Relaxed structures from a DFT study of these cases:
- the reaction Al(dmae)* + F* + Hdmae(g) → Al(dmae)2* + HF(g) (dmae = 2-dimethylaminoethoxide) at a top Al atom (originally bonded to 3 O and 3 F) on fluorinated α-Al2O3(0001), with 15.3 F per nm²
- the reaction Al(dmae)2* + F* → Al vacancy + AlF(dmae)2(g) (dmae = 2-dimethylaminoethoxide) at a top Al atom (originally bonded to 3 O and 3 F) on fluorinated α-Al2O3(0001), with 15.3 F per nm²
- the reaction Al* + 3 F* → Al vacancy + AlF3(g) at a top Al atom (originally bonded to 3 O and 3 F) on fluorinated α-Al2O3(0001), with 15.3 F per nm²
- the reaction Al* + 3 F* + 2 Hdmae(g) → Al vacancy + AlF(dmae)2(g) + 2 HF(g) (dmae = 2-dimethylaminoethoxide) at a top Al atom (originally bonded to 3 O and 3 F) on fluorinated α-Al2O3(0001), with 15.3 F per nm²
- a top Al atom (originally bonded to 3 O and 3 F) carrying 1 dmae (the surface has 1 F fewer; dmae = 2-dimethylaminoethoxide) on fluorinated α-Al2O3(0001), with 15.3 F per nm²
- a top Al atom (originally bonded to 3 O and 3 F) carrying 2 dmae (the surface has 2 F fewer; dmae = 2-dimethylaminoethoxide) on fluorinated α-Al2O3(0001), with 15.3 F per nm²

They can include metastable forms and reference structures, such as a clean host or a free molecule. Learned potentials proposed many of the starting structures, and made any amorphous part.

A slab (Al42C8F40H20N2O44), relaxed in r2SCAN+rVV10 with the first 28 atoms held:
156
Lattice="12.5758 0 0 -6.2879 10.891 0 0 0 25" pbc="T T F"
F 10.91 0.639 6
F 1.387 1.123 6.001
F 3.873 1.349 6.001
F 6.419 2.195 6.001
F 9.472 2.679 6
F -0.618 2.905 6
F 1.928 3.751 6
F 4.981 4.235 6
F 7.466 4.461 6
F -2.563 5.307 6
F 0.489 5.791 6
F 2.975 6.017 6
F 5.521 6.863 6
F -4.002 7.347 6
F -1.516 7.573 6
F 1.03 8.419 6.001
F 4.082 8.903 6
F 6.568 9.129 6
F -3.462 9.975 6
F -0.409 10.459 6
F 2.077 10.684 6
Al 5.391 1.038 6.824
Al 0.899 2.593 6.824
Al 8.984 4.149 6.824
Al 4.492 5.705 6.824
Al 0.001 7.261 6.824
Al -4.491 8.817 6.824
Al 3.594 10.373 6.824
Al 2.693 0.518 7.156
Al 10.783 2.072 7.156
Al 6.288 3.629 7.15
Al 1.797 5.186 7.151
Al -2.694 6.743 7.151
Al 5.391 8.302 7.153
Al 0.899 9.855 7.151
O 4.28 0.078 8.066
O 6.778 0.559 8.061
O 9.609 0.925 8.068
O -0.209 1.63 8.079
O 2.282 2.11 8.068
O 5.112 2.482 8.064
O 7.872 3.187 8.066
O 10.37 3.666 8.064
O 0.622 4.036 8.063
O 3.381 4.743 8.066
O 5.879 5.223 8.064
O 8.706 5.591 8.062
O -1.109 6.299 8.062
O 1.39 6.78 8.063
O 4.215 7.148 8.065
O 6.973 7.857 8.062
O -3.102 8.335 8.066
O -0.276 8.702 8.063
O 2.483 9.414 8.062
O 4.982 9.895 8.073
O -4.768 10.26 8.074
Al 8.085 1.554 8.875
Al 3.589 3.107 8.874
Al -0.896 4.664 8.869
Al 7.188 6.227 8.868
Al 2.695 7.786 8.872
Al -1.795 9.336 8.885
Al -6.286 10.887 8.914
Al 5.38 1.037 9.425
Al 0.892 2.583 9.44
Al 8.985 4.142 9.424
Al 4.489 5.706 9.419
Al 0.001 7.264 9.418
Al -4.488 8.826 9.429
Al 3.605 10.385 9.432
O 8.355 0.112 10.229
O 3.861 1.683 10.234
O 6.687 2.04 10.241
O 9.193 2.517 10.247
O -0.628 3.233 10.245
O 2.197 3.601 10.243
O 4.706 4.08 10.242
O 7.464 4.777 10.24
O -2.29 5.161 10.226
O 0.213 5.635 10.237
O 2.97 6.337 10.238
O 5.798 6.703 10.235
O 8.294 7.184 10.234
O -1.513 7.893 10.239
O 1.312 8.261 10.237
O 3.806 8.742 10.238
O 6.564 9.444 10.246
O -3.169 9.816 10.241
O -0.671 10.289 10.225
O 11.201 0.485 10.268
O 1.123 0.952 10.272
Al -2.695 6.747 11.137
Al 5.389 8.297 11.144
Al 0.903 9.854 11.143
Al 2.693 0.51 11.195
Al 10.781 2.07 11.214
Al 6.286 3.631 11.157
Al 1.793 5.194 11.151
Al 0.019 0.008 11.543
Al 8.068 1.559 11.461
Al 3.595 3.126 11.459
Al -0.911 4.679 11.45
Al 7.187 6.215 11.457
Al 2.697 7.781 11.465
Al -1.784 9.346 11.486
F 4.113 0.007 12.222
F 7.043 0.396 12.303
F 9.553 1.201 12.29
F 2.585 1.996 12.334
F 5.102 2.81 12.316
F 7.585 3.019 12.317
F -1.98 3.568 12.295
F 0.601 4.379 12.313
F 3.101 4.591 12.308
F 6.16 5.069 12.31
F 8.699 5.92 12.309
F -1.389 6.145 12.304
F 1.665 6.632 12.31
F 4.207 7.453 12.303
F 6.689 7.668 12.31
F -2.834 8.176 12.281
F -0.266 9.012 12.303
F 2.214 9.25 12.309
F 5.243 9.699 12.319
O -0.519 1.481 12.414
O -4.728 10.544 12.409
H -4.562 8.908 13.65
C -4.666 9.985 13.746
C -0.261 1.839 13.783
H -0.254 2.923 13.857
H 0.748 1.5 14.017
H -5.635 10.174 14.211
H 11.06 0.233 14.434
H 2.95 0.673 14.358
H 5.205 0.549 14.497
N -2.326 9.762 14.603
C -3.562 10.536 14.642
H 8.846 0.338 14.736
C 11.315 1.244 14.763
N 10.087 2.01 14.874
H -3.267 7.914 14.938
H -0.292 9.951 15.028
C -1.207 10.542 15.103
H -1.539 3.848 15.221
H -1.527 7.933 15.204
C -2.444 8.512 15.33
C 8.992 1.208 15.379
H 8.073 1.799 15.369
H 9.328 3.791 15.638
H 11.822 1.145 15.746
C 10.257 3.219 15.651
H -3.962 10.574 15.675
H -1.338 10.842 16.159
H 9.157 0.853 16.414
H -2.614 8.672 16.411
H 10.525 3.013 16.706

A slab (Al42C8F40H20N2O44), relaxed in r2SCAN+rVV10 with the first 28 atoms held:
156
Lattice="12.5758 0 0 -6.2879 10.891 0 0 0 25" pbc="T T F"
F 10.91 0.639 6
F 1.387 1.123 6.001
F 3.873 1.349 6.001
F 6.419 2.195 6.001
F 9.472 2.679 6
F -0.618 2.905 6
F 1.928 3.751 6
F 4.981 4.235 6
F 7.466 4.461 6
F -2.563 5.307 6
F 0.489 5.791 6
F 2.975 6.017 6
F 5.521 6.863 6
F -4.002 7.347 6
F -1.516 7.573 6
F 1.03 8.419 6.001
F 4.082 8.903 6
F 6.568 9.129 6
F -3.462 9.975 6
F -0.409 10.459 6
F 2.077 10.684 6
Al 5.391 1.038 6.824
Al 0.899 2.593 6.824
Al 8.984 4.149 6.824
Al 4.492 5.705 6.824
Al 0.001 7.261 6.824
Al -4.491 8.817 6.824
Al 3.594 10.373 6.824
Al 0.9 9.855 7.149
Al 2.692 0.518 7.155
Al 10.784 2.074 7.157
Al 6.288 3.631 7.15
Al 1.795 5.185 7.152
Al -2.693 6.741 7.152
Al 5.392 8.302 7.154
O 4.28 0.078 8.063
O 6.778 0.56 8.059
O 9.608 0.923 8.063
O -0.209 1.628 8.08
O 2.283 2.107 8.069
O 5.11 2.48 8.064
O 7.87 3.191 8.062
O 10.371 3.668 8.068
O 0.621 4.034 8.069
O 3.382 4.743 8.064
O 5.881 5.224 8.064
O 8.706 5.593 8.065
O -1.108 6.298 8.063
O 1.39 6.778 8.064
O 4.216 7.148 8.063
O 6.975 7.859 8.067
O -3.103 8.335 8.062
O -0.274 8.701 8.059
O 2.483 9.412 8.061
O 4.983 9.893 8.075
O -4.769 10.262 8.078
Al 8.087 1.558 8.866
Al 3.588 3.108 8.875
Al -0.898 4.667 8.891
Al 7.188 6.228 8.876
Al 2.697 7.783 8.871
Al -1.793 9.333 8.864
Al 6.287 10.888 8.923
Al 5.381 1.037 9.421
Al 0.892 2.584 9.438
Al 8.987 4.148 9.426
Al 4.495 5.706 9.417
Al 0.003 7.254 9.417
Al -4.489 8.828 9.434
Al 3.6 10.38 9.427
O 8.352 0.108 10.227
O 3.866 1.668 10.247
O 6.682 2.045 10.236
O 9.181 2.505 10.225
O 2.212 3.592 10.234
O 4.709 4.078 10.24
O 7.467 4.785 10.244
O -2.285 5.16 10.236
O 0.211 5.628 10.24
O 2.974 6.335 10.234
O 5.8 6.708 10.232
O 8.303 7.191 10.245
O -1.513 7.888 10.229
O 1.31 8.256 10.236
O 3.803 8.74 10.235
O -3.169 9.82 10.239
O -0.669 10.287 10.217
O 11.193 0.484 10.261
O 1.112 0.964 10.29
O -0.629 3.223 10.251
O 6.57 9.459 10.259
Al 1.799 5.187 11.134
Al 5.387 8.308 11.141
Al 0.906 9.849 11.143
Al 2.694 0.501 11.2
Al 10.768 2.061 11.176
Al 6.288 3.644 11.156
Al -2.686 6.745 11.156
Al 8.048 1.557 11.444
Al -1.773 9.333 11.441
Al 3.603 3.117 11.461
Al -0.909 4.648 11.502
Al 7.193 6.236 11.47
Al 2.695 7.775 11.465
Al 0.017 0.024 11.571
F 10.512 3.54 12.241
F 7.034 0.395 12.294
F 9.527 1.216 12.297
F 2.605 1.977 12.346
F 5.113 2.817 12.315
F 7.59 3.022 12.309
F 0.647 4.331 12.263
F 3.113 4.586 12.303
F 6.168 5.081 12.316
F 8.705 5.926 12.318
F -1.378 6.134 12.318
F 1.666 6.619 12.306
F 4.204 7.457 12.305
F 6.674 7.696 12.293
F -2.785 8.19 12.303
F -0.268 9.008 12.296
F 2.212 9.245 12.306
F 5.21 9.723 12.311
F -2.177 10.833 12.27
O -0.55 1.504 12.45
O -4.725 10.523 12.43
C -0.825 1.549 13.873
C -4.453 10.572 13.853
H 10.681 1.659 14.018
H -3.379 10.492 13.982
H 1.554 0.667 14.221
H 0.936 2.724 14.217
H 12.019 0.58 14.294
H 6.403 9.366 14.327
C -0.074 2.637 14.623
N -0.684 3.959 14.588
H 1.169 4.929 14.651
H 6.263 7.172 14.724
N -4.497 8.211 14.684
C -5.149 9.507 14.681
H 9.882 3.353 14.755
H -2.531 8.93 14.904
H -0.219 5.936 15.076
C 0.214 4.939 15.176
H -2.365 5.017 15.198
H 7.687 6.219 15.168
C -1.974 4.001 15.252
H -2.766 7.236 15.295
C 7.213 7.199 15.259
C -3.221 8.225 15.367
H 0.026 2.285 15.672
H -5.224 9.917 15.712
H 0.401 4.745 16.248
H -1.909 3.709 16.317
H 7.003 7.379 16.33
H -3.316 8.486 16.439

A slab (Al42C8F40H20N2O44), relaxed in r2SCAN+rVV10 with the first 28 atoms held:
156
Lattice="12.5758 0 0 -6.2879 10.891 0 0 0 25" pbc="T T F"
F 10.91 0.639 6
F 1.387 1.123 6.001
F 3.873 1.349 6.001
F 6.419 2.195 6.001
F 9.472 2.679 6
F -0.618 2.905 6
F 1.928 3.751 6
F 4.981 4.235 6
F 7.466 4.461 6
F -2.563 5.307 6
F 0.489 5.791 6
F 2.975 6.017 6
F 5.521 6.863 6
F -4.002 7.347 6
F -1.516 7.573 6
F 1.03 8.419 6.001
F 4.082 8.903 6
F 6.568 9.129 6
F -3.462 9.975 6
F -0.409 10.459 6
F 2.077 10.684 6
Al 5.391 1.038 6.824
Al 0.899 2.593 6.824
Al 8.984 4.149 6.824
Al 4.492 5.705 6.824
Al 0.001 7.261 6.824
Al -4.491 8.817 6.824
Al 3.594 10.373 6.824
Al 1.798 5.185 7.15
Al 0.899 9.854 7.15
Al 2.691 0.517 7.157
Al 10.783 2.072 7.154
Al 6.288 3.632 7.151
Al -2.695 6.743 7.152
Al 5.393 8.302 7.157
O 4.28 0.078 8.063
O 6.78 0.557 8.063
O 9.607 0.923 8.064
O -0.209 1.63 8.074
O 2.286 2.108 8.067
O 5.115 2.481 8.065
O 7.872 3.189 8.064
O 10.371 3.667 8.064
O 0.624 4.035 8.061
O 3.385 4.743 8.059
O 5.883 5.227 8.065
O 8.706 5.593 8.066
O -1.11 6.298 8.064
O 1.386 6.78 8.059
O 4.218 7.148 8.063
O 6.973 7.861 8.071
O -3.104 8.335 8.062
O -0.279 8.702 8.06
O 2.483 9.412 8.063
O 4.983 9.892 8.077
O -4.774 10.257 8.082
Al 12.572 0.002 8.925
Al 8.089 1.555 8.868
Al 3.593 3.113 8.873
Al -0.892 4.663 8.872
Al 7.186 6.232 8.88
Al 2.697 7.779 8.863
Al -1.802 9.336 8.869
Al 5.385 1.038 9.424
Al 0.905 2.577 9.432
Al 8.985 4.152 9.419
Al 4.5 5.714 9.424
Al -0.002 7.258 9.415
Al -4.501 8.83 9.445
Al 3.605 10.366 9.433
O 8.367 0.11 10.243
O 3.874 1.675 10.242
O 6.697 2.037 10.241
O 9.196 2.519 10.233
O -0.618 3.228 10.236
O 2.21 3.603 10.224
O 4.714 4.081 10.239
O 7.468 4.778 10.242
O -2.284 5.152 10.237
O 0.213 5.628 10.235
O 2.958 6.327 10.216
O 5.804 6.71 10.248
O 8.304 7.189 10.244
O -1.515 7.889 10.235
O 1.304 8.26 10.23
O 3.801 8.73 10.247
O -3.171 9.82 10.241
O -0.668 10.293 10.225
O 11.186 0.483 10.254
O 1.11 0.95 10.267
O 6.551 9.444 10.288
Al 10.785 2.078 11.144
Al 1.794 5.179 11.142
Al 0.905 9.851 11.147
Al 2.696 0.525 11.211
Al 6.292 3.632 11.156
Al -2.689 6.743 11.153
Al 5.381 8.311 11.232
Al 2.684 7.758 11.435
Al -1.781 9.341 11.447
Al 8.079 1.561 11.457
Al 3.608 3.128 11.458
Al -0.897 4.669 11.465
Al 7.193 6.218 11.465
Al -6.277 10.871 11.562
F 7.078 0.392 12.315
F 9.587 1.276 12.309
F -0.503 1.509 12.319
F 2.544 2.03 12.277
F 5.113 2.81 12.313
F 7.598 3.021 12.311
F -1.934 3.526 12.301
F 0.618 4.35 12.306
F 3.115 4.6 12.297
F 6.17 5.062 12.315
F 8.712 5.91 12.308
F -1.376 6.137 12.308
F 1.656 6.619 12.297
F 4.188 7.353 12.263
F 6.712 7.649 12.34
F -2.797 8.184 12.309
F -0.272 9.018 12.301
F 2.209 9.215 12.31
F -2.194 10.83 12.28
O -4.725 10.612 12.416
O 5.229 9.721 12.452
H 3.709 10.496 13.614
H -3.616 9.63 13.846
C 4.668 10.008 13.763
C -4.518 10.235 13.796
H -5.345 9.582 14.076
H 3.808 8.089 14.23
H 5.333 10.732 14.241
H 1.135 1.283 14.44
H 5.204 6.319 14.352
C 1.87 0.531 14.741
C 4.447 8.832 14.697
N 3.178 1.163 14.782
H 2.406 3.103 14.752
H -2.033 10.27 15.025
N 5.665 8.19 15.17
C 3.101 2.499 15.337
H 4.086 2.97 15.294
C 5.529 6.749 15.298
H 5.132 0.85 15.426
C 4.158 0.363 15.484
H 3.86 9.243 15.538
H 6.497 6.314 15.556
H 1.577 0.18 15.751
H 4.806 6.46 16.082
H 6.171 9.862 16.323
H 2.765 2.508 16.392
C 6.126 8.776 16.414
H 3.901 0.22 16.552
H 7.129 8.415 16.652
H 5.459 8.535 17.262
